Relaxed structures from a DFT study of interstitial C at the asymmetric 61.9° grain boundary (1 -5 5)/(-7 -1 1) (Σ17) in bcc Mo

They can include metastable forms and reference structures, such as a clean host or a free molecule. Learned potentials proposed many of the starting structures, and made any amorphous part.

The boundary with its guest (C2Mo274), relaxed in r2SCAN:
276
Lattice="8.9117 0 -0.0005 2.2279 15.9106 -0.0012 4.4519 -3.0701 30.7159" pbc="T T T"
Mo 3.342 7.955 0.002
Mo 7.795 7.954 -0.002
Mo 5.569 9.521 0.239
Mo 10.025 9.521 0.24
Mo 3.342 11.081 0.472
Mo 7.797 11.082 0.473
Mo 5.568 12.64 0.716
Mo 10.027 12.641 0.716
Mo 3.342 14.197 0.924
Mo 7.796 14.196 0.924
Mo 5.569 15.752 1.109
Mo 10.025 15.752 1.109
Mo 1.114 1.408 1.288
Mo 5.57 1.405 1.29
Mo 3.343 2.968 1.497
Mo 7.797 2.968 1.498
Mo 1.114 4.532 1.733
Mo 5.57 4.53 1.73
Mo 3.343 6.084 1.96
Mo 7.798 6.085 1.962
Mo 5.571 7.643 2.198
Mo 10.024 7.644 2.197
Mo 3.342 9.212 2.418
Mo 7.797 9.211 2.426
Mo 5.57 10.773 2.677
Mo 10.026 10.772 2.676
Mo 3.341 12.329 2.933
Mo 7.797 12.329 2.939
Mo 5.565 13.878 3.157
Mo 10.03 13.877 3.157
Mo 3.341 15.441 3.326
Mo 7.797 15.43 3.334
Mo 3.341 1.099 3.484
Mo 7.799 1.099 3.485
Mo 1.114 2.671 3.677
Mo 5.57 2.668 3.682
Mo 3.342 4.234 3.93
Mo 7.797 4.235 3.931
Mo 5.57 5.775 4.203
Mo 10.026 5.779 4.201
Mo 3.342 7.294 4.365
Mo 7.797 7.299 4.378
Mo 5.566 8.868 4.592
Mo 10.029 8.869 4.591
Mo 3.341 10.462 4.846
Mo 7.798 10.477 4.845
Mo 5.573 12.003 5.178
Mo 10.023 12.005 5.178
Mo 7.797 13.571 5.423
Mo 3.341 13.587 5.47
Mo 1.113 0.807 5.639
Mo 5.569 0.794 5.635
Mo 5.572 15.159 5.574
Mo 10.021 15.161 5.574
Mo 3.343 2.403 5.825
Mo 7.796 2.407 5.827
Mo 5.57 3.98 6.12
Mo 10.024 3.995 6.118
Mo 3.343 5.47 6.51
Mo 7.796 5.481 6.51
Mo 3.341 8.409 6.572
Mo 7.796 8.444 6.583
Mo 5.572 6.953 6.906
Mo 10.023 6.957 6.907
Mo 5.606 9.975 7.011
Mo 9.988 9.977 7.011
Mo 3.344 11.352 7.437
Mo 7.798 11.638 7.404
C 3.341 13.386 7.564
Mo 5.536 13.322 7.691
Mo 10.058 13.321 7.689
Mo 10.023 2.163 7.847
Mo 7.798 14.97 7.828
Mo 3.401 0.68 7.851
Mo 7.736 0.679 7.85
Mo 5.569 2.131 7.879
Mo 10.025 -0.594 8.139
Mo 3.344 3.546 8.331
Mo 7.795 3.548 8.33
Mo 5.577 4.984 8.826
Mo 10.019 4.992 8.835
Mo 3.341 9.021 8.889
Mo 7.799 9.09 8.888
Mo 5.572 11.113 9.317
Mo 10.024 11.114 9.318
Mo 3.342 6.439 9.516
Mo 7.798 6.469 9.478
Mo 12.252 13.122 9.698
Mo 7.798 13.152 9.659
Mo 3.337 -0.655 9.993
Mo 7.801 -0.654 9.994
Mo 5.578 8.541 10.188
Mo 10.018 8.54 10.189
Mo 5.568 1.692 10.343
Mo 10.026 1.755 10.328
Mo 3.343 4.043 10.822
Mo 7.794 4.047 10.821
Mo 3.341 10.75 10.768
Mo 7.798 10.78 10.771
Mo 5.565 12.933 11.161
Mo 10.029 12.934 11.163
Mo 5.568 6.149 11.269
Mo 10.024 6.149 11.274
Mo 5.57 -0.794 11.471
Mo 10.025 -0.767 11.47
Mo 3.345 1.441 11.793
Mo 7.795 1.441 11.793
Mo 3.34 8.261 11.792
Mo 7.796 8.268 11.788
Mo 5.571 3.644 12.268
Mo 10.023 3.648 12.27
Mo 5.566 10.432 12.29
Mo 10.027 10.433 12.29
Mo 7.795 12.632 12.727
Mo 12.252 12.634 12.722
Mo 3.341 5.816 12.763
Mo 7.795 5.818 12.757
Mo 3.339 -1.061 13.052
Mo 7.795 -1.06 13.052
Mo 5.569 7.971 13.287
Mo 10.022 7.971 13.289
Mo 5.567 1.126 13.398
Mo 10.023 1.127 13.391
Mo 3.34 3.303 13.841
Mo 7.795 3.301 13.841
Mo 7.796 10.141 13.798
Mo 12.252 10.136 13.801
Mo 5.567 12.333 14.222
Mo 10.024 12.332 14.222
Mo 5.568 5.482 14.339
Mo 10.023 5.482 14.34
Mo 5.567 -1.372 14.568
Mo 10.023 -1.371 14.57
Mo 3.339 0.826 14.913
Mo 7.795 0.826 14.911
Mo 7.796 7.659 14.864
Mo 12.251 7.658 14.862
Mo 5.567 3.005 15.357
Mo 10.022 3.005 15.356
Mo 5.568 9.834 15.36
Mo 10.023 9.834 15.359
Mo 7.794 12.012 15.805
Mo 12.251 12.013 15.803
Mo 3.339 5.18 15.853
Mo 7.794 5.18 15.852
Mo 5.567 14.209 16.146
Mo 10.022 14.21 16.148
Mo 5.567 7.356 16.376
Mo 10.022 7.356 16.377
Mo 5.565 0.506 16.494
Mo 10.023 0.506 16.494
Mo 3.338 2.702 16.915
Mo 7.794 2.697 16.918
Mo 7.795 9.538 16.874
Mo 12.249 9.536 16.875
Mo 5.567 11.711 17.325
Mo 10.023 11.712 17.318
Mo 5.568 4.868 17.427
Mo 10.02 4.867 17.428
Mo 7.794 13.899 17.663
Mo 12.25 13.899 17.664
Mo 3.337 0.204 17.994
Mo 7.794 0.206 17.989
Mo 7.794 7.02 17.959
Mo 12.249 7.022 17.953
Mo 5.562 2.406 18.426
Mo 10.023 2.406 18.426
Mo 5.566 9.191 18.446
Mo 10.019 9.194 18.448
Mo 7.794 4.571 18.928
Mo 12.249 4.577 18.924
Mo 7.794 11.397 18.923
Mo 12.245 11.398 18.923
Mo 5.565 13.606 19.246
Mo 10.02 13.632 19.245
Mo 5.566 6.689 19.442
Mo 10.021 6.69 19.447
Mo 5.561 -0.096 19.553
Mo 10.025 -0.095 19.555
Mo 7.792 2.059 19.945
Mo 12.248 2.088 19.948
Mo 7.796 8.791 19.895
Mo 12.246 8.796 19.894
Mo 5.564 11.083 20.388
Mo 10.022 11.147 20.373
Mo 5.572 4.299 20.527
Mo 10.011 4.297 20.528
Mo 7.788 13.493 20.722
Mo 12.253 13.493 20.723
Mo 3.338 -0.284 21.018
Mo 7.791 -0.314 21.057
Mo 7.792 6.369 21.238
Mo 12.247 6.399 21.2
Mo 5.566 1.724 21.398
Mo 10.018 1.725 21.399
Mo 7.791 3.749 21.828
Mo 12.249 3.817 21.827
Mo 5.571 7.847 21.881
Mo 10.013 7.854 21.89
Mo 7.795 9.29 22.386
Mo 12.246 9.293 22.385
Mo 5.565 13.432 22.577
Mo 10.021 10.707 22.837
Mo 7.791 -2.132 22.888
Mo 5.567 10.675 22.869
Mo 7.854 12.159 22.866
Mo 12.188 12.158 22.865
Mo 5.532 -0.482 23.027
Mo 10.054 -0.484 23.025
C 12.25 -0.545 23.15
Mo 7.792 1.201 23.312
Mo 12.246 1.486 23.279
Mo 5.601 2.861 23.705
Mo 9.983 2.863 23.705
Mo 5.567 5.881 23.809
Mo 10.018 5.886 23.81
Mo 7.793 4.394 24.133
Mo 12.248 4.43 24.144
Mo 7.794 7.357 24.206
Mo 12.247 7.368 24.206
Mo 5.565 8.843 24.598
Mo 10.02 8.858 24.596
Mo 7.793 10.431 24.889
Mo 12.247 10.436 24.891
Mo 5.568 -2.322 25.142
Mo 10.018 -2.321 25.142
Mo 10.021 12.044 25.081
Mo 14.477 12.032 25.076
Mo 12.249 -0.749 25.246
Mo 7.793 -0.733 25.292
Mo 5.567 0.834 25.538
Mo 10.017 0.835 25.538
Mo 7.792 2.361 25.871
Mo 12.248 2.376 25.87
Mo 5.561 3.97 26.125
Mo 10.024 3.97 26.124
Mo 7.793 5.54 26.338
Mo 12.247 5.544 26.35
Mo 5.564 7.06 26.515
Mo 10.019 7.063 26.513
Mo 7.793 8.603 26.785
Mo 12.248 8.605 26.786
Mo 10.02 10.171 27.034
Mo 14.476 10.167 27.039
Mo 7.791 11.739 27.231
Mo 12.249 11.739 27.232
Mo 7.793 -2.591 27.382
Mo 12.248 -2.603 27.389
Mo 5.56 -1.038 27.559
Mo 10.025 -1.039 27.559
Mo 7.792 0.509 27.777
Mo 12.248 0.509 27.783
Mo 5.564 2.066 28.04
Mo 10.02 2.066 28.039
Mo 7.793 3.627 28.29
Mo 12.248 3.627 28.298
Mo 5.566 5.194 28.519
Mo 10.019 5.195 28.518
Mo 7.792 6.754 28.754
Mo 12.247 6.754 28.756
Mo 10.02 8.309 28.986
Mo 14.476 8.306 28.983
Mo 7.793 9.87 29.218
Mo 12.247 9.87 29.219
Mo 10.02 11.434 29.425
Mo 14.476 11.43 29.427
Mo 5.564 -2.913 29.606
Mo 10.021 -2.914 29.607
Mo 7.793 -1.358 29.792
Mo 12.248 -1.359 29.792
Mo 5.563 0.197 30
Mo 10.022 0.198 30
Mo 7.793 1.756 30.243
Mo 12.248 1.757 30.244
Mo 5.565 3.317 30.475
Mo 10.02 3.317 30.477
